Relaxed structures from a DFT study of these cases:
- a regular Si-Si bond with added F near the interface of SiO2 on Si(001)
- a regular Si-Si bond near the interface of SiO2 on Si(001)

They can include metastable forms and reference structures, such as a clean host or a free molecule. Learned potentials proposed many of the starting structures, and made any amorphous part.

A periodic cell (FH6O86Si166, net moment 1 μB), relaxed in HSE06:
259
Lattice="12.1738 0 0 0 12.1738 0 -0.3008 0.1299 29.8115" pbc="T T T"
O 0.954 8.329 0.017
O 5.964 6.067 0.114
Si 9.36 11.259 0.125
O 3.806 1.374 0.24
Si 2.448 8.95 0.408
O 10.426 10.113 0.499
Si 2.254 0.921 0.561
Si 4.476 5.552 0.64
Si 11.716 7.682 0.645
Si 7.118 10.566 0.642
Si 5.285 1.911 0.709
Si 7.448 6.614 0.68
Si 11.895 3.907 0.761
Si 9.549 3.291 0.921
O 9.857 0.324 1.018
Si 2.317 10.977 1.692
Si 3.501 7.339 1.82
Si 6.107 0.072 1.936
Si 7.188 8.582 1.932
Si 10.902 9.436 1.934
Si 1.106 2.431 1.968
Si 12.088 5.873 1.997
Si 4.81 3.734 2.069
Si 8.401 4.973 2.054
Si 9.647 1.398 2.235
Si 5.3 8.014 3.229
Si 0.513 10.415 3.173
Si 4.168 11.556 3.153
Si 2.911 3.141 3.321
Si 1.754 6.642 3.263
Si 9.025 9.074 3.321
Si 7.791 0.684 3.446
Si 6.625 4.285 3.414
Si 10.236 5.559 3.399
Si 11.572 1.776 3.459
Si 1.115 8.548 4.546
Si 3.538 1.219 4.56
Si 5.957 6.189 4.62
Si 4.737 9.8 4.633
Si 8.417 10.933 4.647
Si 10.859 3.675 4.691
Si 2.351 4.918 4.723
Si 12.114 12.101 4.728
Si 7.19 2.484 4.79
Si 9.636 7.344 4.77
Si 1.773 0.61 6.014
Si 5.318 1.836 6.022
Si 0.506 4.302 6.039
Si 4.184 5.533 6.036
Si 7.752 6.752 6.026
Si 11.516 7.97 6.024
Si 2.916 9.156 5.977
Si 6.58 10.365 6.011
Si 10.233 11.508 6.006
Si 9.05 3.072 6.079
Si 9.624 1.175 7.33
Si 1.132 2.455 7.356
Si 4.756 3.683 7.378
Si 8.38 4.92 7.369
Si -0.073 6.133 7.384
Si 3.56 7.355 7.378
Si 7.195 8.562 7.406
Si 10.872 9.751 7.421
Si 2.345 10.969 7.38
Si 5.971 12.193 7.373
Si 11.455 1.765 8.633
Si 7.805 0.639 8.722
Si 2.942 3.072 8.741
Si 10.208 5.59 8.667
Si 4.158 11.572 8.743
Si 6.584 4.276 8.751
Si 1.749 6.733 8.752
Si 5.384 7.944 8.767
Si 9.035 9.148 8.773
Si 0.522 10.404 8.761
Si 10.287 3.5 9.642
Si -0.093 0.065 10.116
Si 3.526 1.236 10.088
Si 7.145 2.436 10.096
Si 2.47 4.934 10.101
Si 6.017 6.109 10.126
Si 9.647 7.317 10.136
Si 1.133 8.561 10.088
Si 4.785 9.773 10.112
Si 8.421 11.004 10.089
F 11.789 3.748 10.892
Si 5.335 1.832 11.445
Si 11.499 7.936 11.45
Si 2.955 9.149 11.442
Si 10.244 11.632 11.445
Si 1.73 0.677 11.485
Si 8.922 3.072 11.466
Si 4.233 5.521 11.541
Si 7.834 6.688 11.506
Si 6.608 10.404 11.456
Si 0.928 4.382 11.737
Si 6.002 0.058 12.823
Si 9.691 1.316 12.805
Si 7.199 8.56 12.777
Si 10.841 9.777 12.754
Si 2.339 10.976 12.763
Si 4.834 3.643 12.858
Si 8.459 4.87 12.914
Si 0.014 6.18 12.878
Si 3.555 7.37 12.861
Si 1.313 2.458 13.01
Si 9.003 9.206 14.101
Si 0.511 10.332 14.079
Si 4.154 11.564 14.129
Si 7.844 0.759 14.15
Si 11.518 1.925 14.203
Si 10.379 5.504 14.183
Si 5.395 7.995 14.167
Si 6.603 4.232 14.286
Si 1.79 6.742 14.302
Si 3.147 3.016 14.374
Si 9.733 7.409 15.413
Si 8.387 11.074 15.417
Si -0.081 12.162 15.402
Si 5.989 6.173 15.486
Si 4.79 9.799 15.547
Si 10.95 3.717 15.643
Si 2.536 4.912 15.636
Si 1.075 8.585 15.582
Si 3.644 1.09 15.663
Si 7.17 2.392 15.75
Si 7.961 6.598 16.638
Si 10.296 11.447 16.703
Si 1.793 0.119 16.804
Si 2.857 9.386 16.835
Si 6.472 10.929 16.769
Si 8.908 3.561 16.881
Si 0.704 4.336 16.943
Si 11.258 8.47 16.875
Si 5.58 1.034 17.024
Si 4.337 5.594 17.034
O 8.314 5.072 17.105
O 10.741 9.965 17.233
O 2.353 10.852 17.341
O 0.398 5.789 17.606
H 4.83 4.373 17.736
H 10.051 0.156 17.872
O 7.865 7.624 17.901
O 1.248 0.792 18.18
O 1.073 3.371 18.206
O 3.104 8.445 18.166
O 6.918 10.154 18.156
O 9.239 3.117 18.422
O 11.334 7.849 18.381
Si 4.172 7.321 18.662
Si 11.705 6.358 18.841
Si 7.059 8.679 18.808
Si 1.593 2.098 19.047
O 10.374 5.474 18.994
O 5.568 8.085 18.971
Si 4.618 1.326 19.22
O 3.206 2.166 19.233
Si 9.677 4.153 19.596
O 4.332 12.008 19.826
O 3.738 6.734 20.135
O 5.623 2.119 20.211
O 0.41 6.354 20.173
O 7.865 8.825 20.195
O 0.792 1.978 20.448
O 8.411 4.637 20.444
O 10.77 3.412 20.485
H 2.135 11.007 20.613
O 6.084 5.724 20.804
O 10.592 0.876 21.137
O 7.997 1.454 21.091
H 2.414 7.959 21.093
O 8.736 11.142 21.14
Si 3.467 11.386 21.076
Si 11.541 2.197 21.181
Si 4.718 6.358 21.392
Si 6.554 2.021 21.527
Si 7.278 4.92 21.532
Si 8.131 9.697 21.53
Si 9.119 0.439 21.66
Si 0.537 6.965 21.658
O 1.713 8.061 21.742
O 4.207 10.093 21.703
O 6.736 3.513 22.118
O 11.324 7.672 22.058
O 3.359 0.349 22.224
O 5.068 7.695 22.213
O 4.009 5.235 22.305
O 6.723 9.816 22.298
O 9.187 9.023 22.525
O 0.783 5.698 22.63
Si 5.244 9.253 22.597
O 5.864 1.084 22.662
O 11.776 2.651 22.713
O 7.781 5.825 22.775
Si 4.338 1.142 23.227
O 3.896 2.688 23.175
O 9.967 4.562 23.209
Si 10.387 8.235 23.229
O 9.042 0.538 23.273
Si 3.876 4.237 23.571
Si 11.007 3.508 23.849
Si 8.958 5.64 23.869
O 9.743 7.027 24.098
Si 1.078 5.318 24.161
O 11.27 9.149 24.235
O 5.005 9.422 24.196
O 2.457 4.515 24.269
O 11.3 0.234 24.479
Si 9.854 0.935 24.602
O 4.239 0.467 24.701
O -0.083 4.329 24.718
O 5.04 4.525 24.662
O 10.113 2.519 24.755
O 1.142 6.671 25.021
O 1.695 11.996 24.978
O 4.799 7.056 25.156
O 8.396 5.107 25.276
Si 5.434 8.507 25.466
O 7.057 8.497 25.629
Si 0.22 12.151 25.623
Si 11.175 9.371 25.844
Si 3.082 12.281 25.775
O 9.062 0.451 25.899
Si 4.94 5.612 25.857
O 9.587 9.413 26.119
O -0.247 10.742 26.306
Si 1.122 7.372 26.471
O 2.26 8.52 26.504
O 0.313 1.304 26.587
O 11.869 8.129 26.633
Si 8.071 9.266 26.638
Si 7.748 5.07 26.748
O 6.277 5.729 26.74
O 3.303 11.006 26.735
O 2.903 1.391 26.752
O 3.678 5.22 26.762
O 7.464 10.756 26.823
O 4.809 8.985 26.884
O 7.458 3.554 27.202
Si 8.282 12.101 27.191
Si 3.313 9.482 27.26
Si 1.551 1.923 27.475
O 1.741 3.543 27.625
O 1.391 6.199 27.573
O 7.277 1.042 27.763
Si 2.476 4.997 27.807
O 8.718 5.882 27.763
O 8.159 8.474 28.04
Si 7.28 2.517 28.418
O 9.32 11.734 28.372
Si 8.726 7.151 28.801
O 2.999 9.386 28.846
O 1.266 1.216 28.904
H -0.183 4.269 29.162
H 6.033 10.487 29.209
O 5.884 2.591 29.251
O 3.155 5.16 29.269
O 10.25 7.422 29.34
O 8.543 2.812 29.372

A periodic cell (FH6O86Si166, net moment 1 μB), relaxed in HSE06:
259
Lattice="12.1738 0 0 0 12.1738 0 -0.3008 0.1299 29.8115" pbc="T T T"
O 0.965 8.344 0.028
O 5.977 6.094 0.125
Si 9.37 11.276 0.129
O 3.816 1.391 0.245
Si 2.459 8.966 0.416
O 10.43 10.125 0.507
Si 2.265 0.937 0.566
Si 4.488 5.572 0.645
Si 7.128 10.587 0.648
Si 5.295 1.931 0.713
Si 7.462 6.637 0.691
Si 11.725 7.697 0.652
Si 11.907 3.926 0.763
Si 9.561 3.308 0.922
O 9.874 0.341 1.018
Si 2.325 10.996 1.7
Si 3.517 7.358 1.83
Si 6.118 0.094 1.941
Si 7.206 8.61 1.946
Si 10.911 9.452 1.942
Si 1.117 2.45 1.97
Si 12.101 5.89 2.003
Si 4.821 3.753 2.073
Si 8.413 4.989 2.055
Si 9.662 1.415 2.235
Si 5.32 8.034 3.242
Si 0.518 10.433 3.182
Si 4.176 11.58 3.156
Si 2.921 3.162 3.325
Si 1.767 6.662 3.27
Si 9.04 9.107 3.342
Si 7.806 0.703 3.446
Si 6.638 4.303 3.416
Si 10.246 5.575 3.401
Si 11.583 1.797 3.463
Si 3.544 1.24 4.569
Si 5.984 6.204 4.634
Si 1.126 8.567 4.554
Si 4.751 9.827 4.633
Si 10.873 3.696 4.698
Si 2.364 4.939 4.729
Si 8.44 10.974 4.676
Si 12.124 12.125 4.737
Si 7.201 2.5 4.789
Si 9.651 7.361 4.772
Si 1.776 0.637 6.026
Si 5.332 1.849 6.02
Si 0.519 4.321 6.046
Si 4.204 5.551 6.037
Si 11.523 7.986 6.027
Si 2.931 9.189 5.974
Si 6.592 10.385 6.015
Si 10.255 11.568 6.048
Si 9.059 3.088 6.076
Si 7.786 6.757 6.051
Si 5.975 0.034 7.378
Si 9.649 1.238 7.389
Si 1.133 2.481 7.374
Si 4.783 3.698 7.37
Si 8.41 4.925 7.394
Si -0.072 6.15 7.395
Si 3.577 7.387 7.363
Si 7.202 8.576 7.409
Si 10.875 9.771 7.42
Si 2.35 10.991 7.389
Si 7.809 0.649 8.728
Si 11.452 1.881 8.742
Si 2.971 3.118 8.738
Si 10.235 5.572 8.722
Si 1.761 6.785 8.725
Si 6.599 4.283 8.751
Si 5.39 7.951 8.767
Si 9.035 9.17 8.77
Si 0.516 10.42 8.761
Si 4.169 11.587 8.753
Si -0.093 0.066 10.124
Si 3.553 1.252 10.097
Si 7.201 2.459 10.106
Si 10.769 3.753 10.086
Si 2.438 5.019 10.098
Si 6.007 6.107 10.124
Si 9.63 7.336 10.129
Si 1.125 8.581 10.087
Si 4.782 9.775 10.114
Si 8.423 11.014 10.098
F 1.066 2.68 10.301
Si 0.639 4.044 11.301
Si 5.379 1.836 11.444
Si 11.494 7.905 11.439
Si 2.955 9.134 11.44
Si 1.741 0.648 11.514
Si 9.008 3.098 11.47
Si 4.212 5.52 11.531
Si 7.825 6.684 11.503
Si 6.606 10.4 11.457
Si 10.252 11.614 11.451
Si 9.682 1.295 12.814
Si 4.795 3.629 12.846
Si -0.025 6.072 12.782
Si 7.187 8.55 12.776
Si 10.838 9.755 12.764
Si 2.341 10.945 12.774
Si 5.998 12.223 12.827
Si 8.419 4.857 12.916
Si 3.549 7.354 12.852
Si 1.196 2.462 13.012
Si 8.994 9.18 14.104
Si 0.51 10.298 14.084
Si 4.149 11.543 14.13
Si 7.833 0.741 14.155
Si 11.477 1.874 14.25
Si 10.358 5.455 14.152
Si 1.755 6.659 14.223
Si 5.382 7.984 14.164
Si 3.077 2.999 14.335
Si 6.562 4.215 14.281
Si 9.73 7.368 15.394
Si 8.376 11.053 15.423
Si -0.102 12.116 15.427
Si 5.972 6.16 15.479
Si 1.059 8.512 15.539
Si 4.787 9.782 15.545
Si 3.607 1.075 15.643
Si 10.915 3.695 15.649
Si 2.516 4.886 15.615
Si 7.144 2.379 15.745
Si 7.945 6.581 16.629
Si 10.282 11.395 16.721
Si 1.78 0.074 16.806
Si 2.845 9.328 16.802
Si 6.452 10.919 16.77
Si 8.875 3.55 16.888
Si 0.689 4.301 16.927
Si 11.255 8.418 16.859
Si 5.548 1.026 17.008
Si 4.318 5.568 17.018
O 8.277 5.058 17.122
O 10.722 9.905 17.226
O 2.315 10.785 17.304
O 0.413 5.745 17.619
H 4.81 4.337 17.704
H 10.038 0.089 17.902
O 7.868 7.634 17.871
O 3.096 8.404 18.143
O 1.278 0.728 18.209
O 1.054 3.305 18.165
O 6.898 10.152 18.162
O 9.201 3.096 18.427
O 11.341 7.808 18.369
Si 4.169 7.29 18.65
Si 11.704 6.319 18.839
Si 7.051 8.67 18.796
O 5.566 8.057 18.95
Si 1.592 2.064 19.041
O 10.366 5.442 18.973
Si 4.611 1.321 19.214
O 3.202 2.167 19.236
Si 9.662 4.133 19.593
O 4.32 12.005 19.822
O 3.737 6.717 20.129
O 5.628 2.106 20.2
O 0.39 6.316 20.182
O 7.858 8.812 20.184
O 0.786 1.964 20.441
O 10.759 3.389 20.474
O 8.411 4.636 20.452
H 2.128 11.003 20.621
O 6.084 5.724 20.808
O 10.592 0.86 21.143
O 8.001 1.454 21.097
H 2.412 7.93 21.064
O 8.722 11.138 21.127
Si 3.461 11.385 21.077
Si 11.538 2.184 21.177
Si 4.714 6.352 21.392
Si 6.553 2.016 21.522
Si 7.275 4.917 21.537
Si 8.127 9.688 21.517
Si 9.115 0.428 21.66
Si 0.534 6.951 21.655
O 1.711 8.048 21.71
O 4.208 10.097 21.704
O 6.727 3.508 22.114
O 11.328 7.665 22.062
O 3.356 0.351 22.224
O 5.053 7.693 22.21
O 4.008 5.231 22.308
O 6.724 9.8 22.293
O 9.194 9.024 22.507
O 0.793 5.696 22.638
Si 5.241 9.25 22.595
O 5.862 1.077 22.655
O 11.776 2.653 22.704
O 7.775 5.817 22.784
Si 4.338 1.14 23.226
O 3.901 2.687 23.182
O 9.976 4.575 23.205
Si 10.388 8.239 23.224
O 9.041 0.516 23.275
Si 3.88 4.236 23.577
Si 11.008 3.51 23.841
Si 8.961 5.645 23.87
O 9.736 7.037 24.097
Si 1.082 5.314 24.169
O 11.269 9.155 24.231
O 5.007 9.423 24.194
O 2.462 4.513 24.28
O 11.304 0.245 24.482
Si 9.853 0.935 24.598
O 4.243 0.464 24.7
O 10.102 2.522 24.736
O -0.079 4.321 24.717
O 5.045 4.529 24.666
O 1.145 6.667 25.029
O 1.698 12.005 24.979
O 4.806 7.061 25.158
O 8.411 5.113 25.283
Si 5.438 8.514 25.467
O 7.06 8.508 25.632
Si 0.224 12.16 25.626
Si 3.085 0.112 25.776
Si 11.178 9.378 25.841
O 9.066 0.46 25.902
Si 4.948 5.618 25.859
O 9.591 9.423 26.118
O -0.243 10.748 26.304
Si 1.125 7.376 26.476
O 2.263 8.525 26.509
O 0.32 1.312 26.593
O 11.872 8.135 26.631
Si 8.076 9.277 26.64
O 6.286 5.735 26.741
O 3.303 11.012 26.738
O 2.91 1.399 26.751
Si 7.758 5.08 26.753
O 3.686 5.23 26.767
O 7.47 10.767 26.829
O 4.811 8.992 26.884
O 7.469 3.563 27.205
Si 8.289 12.111 27.196
Si 3.316 9.488 27.263
Si 1.56 1.932 27.478
O 1.754 3.552 27.632
O 1.397 6.207 27.581
O 7.287 1.052 27.772
Si 2.486 5.008 27.814
O 8.724 5.894 27.771
O 8.168 8.486 28.043
Si 7.29 2.528 28.423
O 9.33 11.744 28.374
Si 8.735 7.166 28.806
O 1.277 1.226 28.907
O 3.006 9.396 28.851
H -0.17 4.29 29.165
H 6.041 10.502 29.218
O 5.895 2.608 29.255
O 3.169 5.179 29.274
O 10.26 7.438 29.345
O 8.554 2.826 29.376
